Relaxed structures from a DFT study of interstitial C at the (011) twin boundary in MnP-type NiSi

They can include metastable forms and reference structures, such as a clean host or a free molecule. Learned potentials proposed many of the starting structures, and made any amorphous part.

A bicrystal and its third vector (CNi80Si80), relaxed in r2SCAN:
161
Lattice="5.111 6.4961 0.0006 -5.111 6.4961 -0.0073 0.0222 -0.0149 28.8864" pbc="T T T"
Ni 1.278 2.067 0.001
Ni -1.278 2.715 0
Ni -1.278 5.315 -0.006
Ni 3.833 5.313 0.004
Ni -3.833 5.961 -0.002
Ni 1.277 5.96 0
Ni 1.278 8.562 0.004
Ni -1.278 9.207 -0.002
Si -0.4 0.743 0.947
Si -0.4 7.235 0.947
Si 0.401 3.992 0.95
Si 0.401 10.488 0.951
Si -2.844 5.522 1.958
Si 2.261 5.519 1.961
Si -2.268 8.767 1.956
Si 2.845 8.767 1.961
Ni -1.219 4.19 2.682
Ni -3.894 7.441 2.682
Ni 1.218 7.442 2.691
Ni -1.22 10.688 2.677
Ni 1.312 3.643 3.073
Ni -1.316 6.89 3.068
Ni 3.794 6.889 3.064
Ni 1.316 10.142 3.071
Si -0.352 2.322 3.845
Si 0.345 5.572 3.845
Si -0.347 8.823 3.835
Si 0.343 12.068 3.841
Si -2.181 3.978 4.788
Si 2.92 3.973 4.789
Si -2.927 7.223 4.788
Si 2.197 7.228 4.791
Ni 1.233 2.68 5.588
Ni -1.243 5.922 5.584
Ni 3.871 5.92 5.585
Ni 1.247 9.181 5.584
Ni -1.315 2.102 5.936
Ni -3.799 5.336 5.922
Ni 1.319 5.339 5.929
Ni -1.321 8.59 5.915
Si 0.351 0.79 6.704
Si -0.362 4.045 6.729
Si 0.368 7.296 6.688
Si -0.366 10.528 6.697
Si -2.213 5.683 7.664
Si 2.934 5.673 7.672
Si -2.934 8.918 7.659
Si 2.211 8.936 7.67
Ni -1.237 7.653 8.399
Ni 1.222 10.854 8.439
Ni 1.264 4.363 8.454
Ni 3.876 7.625 8.468
Ni -1.309 3.791 8.813
Ni -3.819 7.043 8.776
Ni 1.353 7.057 8.763
Ni -1.318 10.268 8.791
Si -0.32 5.774 9.439
Si 0.355 8.961 9.618
Si -0.386 12.223 9.584
Si 0.38 2.49 9.652
Si -2.975 4.062 10.531
Si -2.264 7.402 10.485
Si 2.224 4.112 10.57
Si 2.906 7.387 10.559
Ni -1.363 5.461 11.314
Ni 1.273 6.044 11.318
Ni -3.923 6.051 11.299
Ni -1.227 2.805 11.356
Ni -1.252 9.236 11.386
Ni 3.775 5.501 11.716
Ni 1.339 2.302 11.798
Ni 1.315 8.728 11.753
Si -0.304 0.942 12.451
Si -0.294 7.28 12.465
Si 0.288 10.656 12.464
Si 0.092 4.294 12.597
C -1.244 5.647 13.236
Si -3.066 5.723 13.425
Si 2.156 5.719 13.468
Si -2.131 8.968 13.516
Si 2.996 8.99 13.522
Ni 1.313 3.754 14.448
Ni 3.857 7.003 14.441
Ni -3.806 7.626 14.435
Ni 1.306 10.266 14.442
Ni 1.34 7.637 14.509
Ni -1.251 10.886 14.456
Ni -1.215 7.053 14.558
Ni -1.24 4.359 14.756
Si 0.418 12.218 15.441
Si -0.328 2.412 15.465
Si 0.5 5.725 15.523
Si -0.342 8.99 15.454
Si 2.321 4.143 16.435
Si 2.882 7.405 16.439
Si -2.852 4.172 16.473
Si -2.209 7.432 16.49
Ni 1.262 2.239 17.225
Ni -1.179 5.487 17.208
Ni 3.929 5.489 17.211
Ni 1.265 8.737 17.223
Ni -1.276 2.796 17.57
Ni 1.378 6.04 17.611
Ni -3.765 6.052 17.566
Ni -1.267 9.303 17.582
Si -0.318 0.866 18.348
Si -0.305 7.357 18.348
Si 0.398 4.108 18.354
Si 0.396 10.619 18.363
Si -2.155 5.716 19.297
Si 2.977 5.719 19.315
Si -2.878 8.97 19.311
Si 2.234 8.965 19.309
Ni -1.199 3.771 20.096
Ni -3.828 7.019 20.092
Ni 1.286 7.016 20.106
Ni -1.193 10.263 20.096
Ni 1.361 4.359 20.441
Ni -1.273 7.601 20.432
Ni 3.84 7.608 20.437
Ni 1.36 10.849 20.448
Si 0.406 2.411 21.22
Si -0.324 5.654 21.213
Si 0.408 8.899 21.223
Si -0.318 12.156 21.215
Si -2.148 4.015 22.183
Si 2.96 4.015 22.182
Si -2.875 7.264 22.175
Si 2.244 7.263 22.183
Ni -1.194 8.563 22.948
Ni -1.193 2.069 22.959
Ni -3.828 5.317 22.957
Ni 1.282 5.318 22.954
Ni 1.358 2.652 23.303
Ni -1.271 5.899 23.299
Ni 3.841 5.897 23.305
Ni 1.361 9.147 23.304
Si 0.411 0.702 24.098
Si -0.322 3.952 24.098
Si 0.411 7.198 24.095
Si -0.321 10.445 24.089
Si -2.858 5.543 25.043
Si 2.25 5.543 25.043
Si -2.163 8.792 25.036
Si 2.949 8.792 25.045
Ni 1.284 3.613 25.818
Ni -1.196 6.862 25.811
Ni 3.914 6.861 25.818
Ni 1.285 10.109 25.818
Ni -1.292 4.163 26.202
Ni -3.729 7.411 26.194
Ni 1.38 7.413 26.198
Ni -1.293 10.661 26.188
Si -0.246 2.241 26.928
Si 0.338 5.49 26.925
Si -0.247 8.741 26.921
Si 0.334 11.986 26.926
Si -2.913 3.96 27.936
Si 2.202 3.961 27.936
Si -2.111 7.211 27.931
Si 2.999 7.207 27.936
